Relaxed structures: Fm-3m CaF2(110) on Cc Ga2Se3(010)

2 cells of CaF2(110) on 1 of Ga2Se3(010), with [1-12] along [001]; the film is strained by +1.3% and −0.2% in the plane and −0.6% along its normal. The learned potential PET-MAD placed the film on the substrate, for up to three pairs of terminations. DFT then relaxed up to 6 Å on each side of the interface, with the rest of the substrate held and the rest of the film rigid, and the same atoms of each slab alone.

The interface (20 Ca, 40 F, 16 Ga and 24 Se atoms), relaxed in r2SCAN+rVV10:
100
Lattice="6.6577 0 0 -2.1419 6.3271 0 0 0 56" pbc="T T F"
Se 2.2 5.337 7.452
Se 0.116 2.292 7.605
Ga 6.29 0.073 8.06
Se 3.291 2.235 9.437
Ga 5.602 2.98 9.541
Ga 1.281 6.078 9.521
Se -1.085 5.409 9.726
Ga 2.27 3.164 11.464
Se 2.345 5.493 11.536
Se 0.042 2.112 11.554
Se 3.365 2.11 13.398
Se -0.95 5.497 13.418
Ga 5.58 3.166 13.462
Se 2.21 5.426 15.279
Ga 2.296 2.971 15.427
Ga 4.553 6.135 15.355
Se -0.048 2.263 15.502
Ga 3.322 0.002 17.32
Se 3.45 2.333 17.364
Se -1.035 5.274 17.384
Se 2.294 5.274 19.23
Ga 6.651 0.002 19.294
Se 0.121 2.333 19.25
Se 3.281 2.263 21.112
Ga 5.624 2.971 21.187
Se -1.119 5.426 21.334
Ga 1.225 6.135 21.259
Se 0.036 2.11 23.216
Ga 2.251 3.166 23.152
Se 2.379 5.497 23.196
Se -0.983 5.484 25.034
Se 3.364 2.114 25.073
Ga -1.067 3.162 25.137
Se 2.211 5.46 26.995
Ga 4.599 6.074 27.028
Ga 2.268 3.028 27.052
Se -0.028 2.226 27.168
Ga 3.105 0.006 28.953
Se 3.459 2.339 28.987
Se -1.113 5.244 29.054
F 1.869 5.735 30.503
Ca 6.276 0.225 31.393
F -0.394 2.522 31.405
Ca 1.783 3.254 31.388
F 1.774 0.981 31.47
F 3.719 4.354 31.674
F 5 0.887 33.164
Ca 5.078 3.383 33.177
F 0.751 4.263 33.152
Ca 2.797 0.237 33.324
F 2.869 2.531 33.328
F -1.488 5.754 33.327
F -0.481 2.593 35.08
Ca 6.137 0.209 35.156
F 1.694 1.03 35.196
Ca 1.754 3.397 35.155
F 3.97 4.181 35.155
F 1.774 5.754 35.186
Ca 2.811 0.224 37.056
F 5.035 1.021 37.055
F 2.847 2.592 37.056
Ca 5.069 3.388 37.056
F 0.635 4.184 37.055
F -1.553 5.756 37.056
Ca 6.14 0.224 38.964
F 1.706 1.021 38.963
F -0.482 2.592 38.963
Ca 1.74 3.388 38.964
F 3.964 4.184 38.963
F 1.776 5.756 38.963
Ca 2.811 0.224 40.871
F 5.035 1.021 40.87
F 2.847 2.592 40.871
Ca 5.069 3.388 40.871
F 0.635 4.184 40.87
F -1.553 5.756 40.871
Ca 6.14 0.224 42.778
F 1.706 1.021 42.777
F -0.482 2.592 42.778
Ca 1.74 3.388 42.778
F 3.964 4.184 42.777
F 1.776 5.756 42.778
Ca 2.813 0.223 44.66
F 5.041 1.018 44.697
F 2.849 2.592 44.695
Ca 5.071 3.387 44.66
F 0.641 4.181 44.697
F -1.551 5.755 44.695
F 1.704 1.024 46.569
F -0.473 2.588 46.567
F 3.962 4.188 46.569
F 1.785 5.751 46.567
Ca 6.144 0.222 46.67
Ca 1.744 3.386 46.67
Ca 2.817 0.222 48.332
Ca 5.075 3.386 48.332
F 4.99 1.058 48.511
F 2.91 2.548 48.511
F 0.59 4.222 48.511
F -1.489 5.712 48.511

The strained slab of Fm-3m CaF2(110) alone (20 Ca and 40 F atoms), relaxed in r2SCAN+rVV10:
60
Lattice="6.6577 0 0 -2.1419 6.3271 0 0 0 30.24" pbc="T T F"
F 1.661 1.053 6.544
F -0.426 2.549 6.545
F 3.919 4.216 6.544
F 1.831 5.712 6.545
Ca 6.145 0.219 6.704
Ca 1.745 3.383 6.704
Ca 2.815 0.22 8.378
Ca 5.073 3.383 8.378
F 5.034 1.019 8.474
F 2.855 2.584 8.475
F 0.634 4.183 8.474
F -1.545 5.747 8.475
F 1.71 1.016 10.348
F -0.482 2.589 10.349
F 3.968 4.179 10.348
F 1.776 5.752 10.349
Ca 6.142 0.22 10.381
Ca 1.742 3.384 10.381
Ca 2.812 0.221 12.26
F 5.035 1.017 12.259
F 2.847 2.588 12.259
Ca 5.069 3.384 12.26
F 0.636 4.181 12.259
F -1.553 5.752 12.259
Ca 6.14 0.221 14.167
F 1.706 1.017 14.166
F -0.482 2.588 14.167
Ca 1.741 3.384 14.167
F 3.964 4.181 14.166
F 1.776 5.752 14.167
Ca 2.812 0.221 16.074
F 5.035 1.017 16.073
F 2.847 2.588 16.074
Ca 5.069 3.384 16.074
F 0.636 4.181 16.073
F -1.553 5.752 16.074
Ca 6.14 0.221 17.982
F 1.706 1.017 17.981
F -0.482 2.588 17.981
Ca 1.741 3.384 17.982
F 3.964 4.181 17.981
F 1.776 5.752 17.981
Ca 2.814 0.22 19.863
F 5.042 1.014 19.9
F 2.849 2.588 19.899
Ca 5.072 3.384 19.863
F 0.642 4.178 19.9
F -1.55 5.752 19.899
F 1.704 1.021 21.773
F -0.472 2.584 21.77
F 3.962 4.184 21.773
F 1.786 5.748 21.77
Ca 6.144 0.219 21.873
Ca 1.744 3.382 21.873
Ca 2.818 0.218 23.536
Ca 5.076 3.382 23.536
F 4.99 1.055 23.715
F 2.911 2.545 23.715
F 0.591 4.218 23.715
F -1.489 5.708 23.715
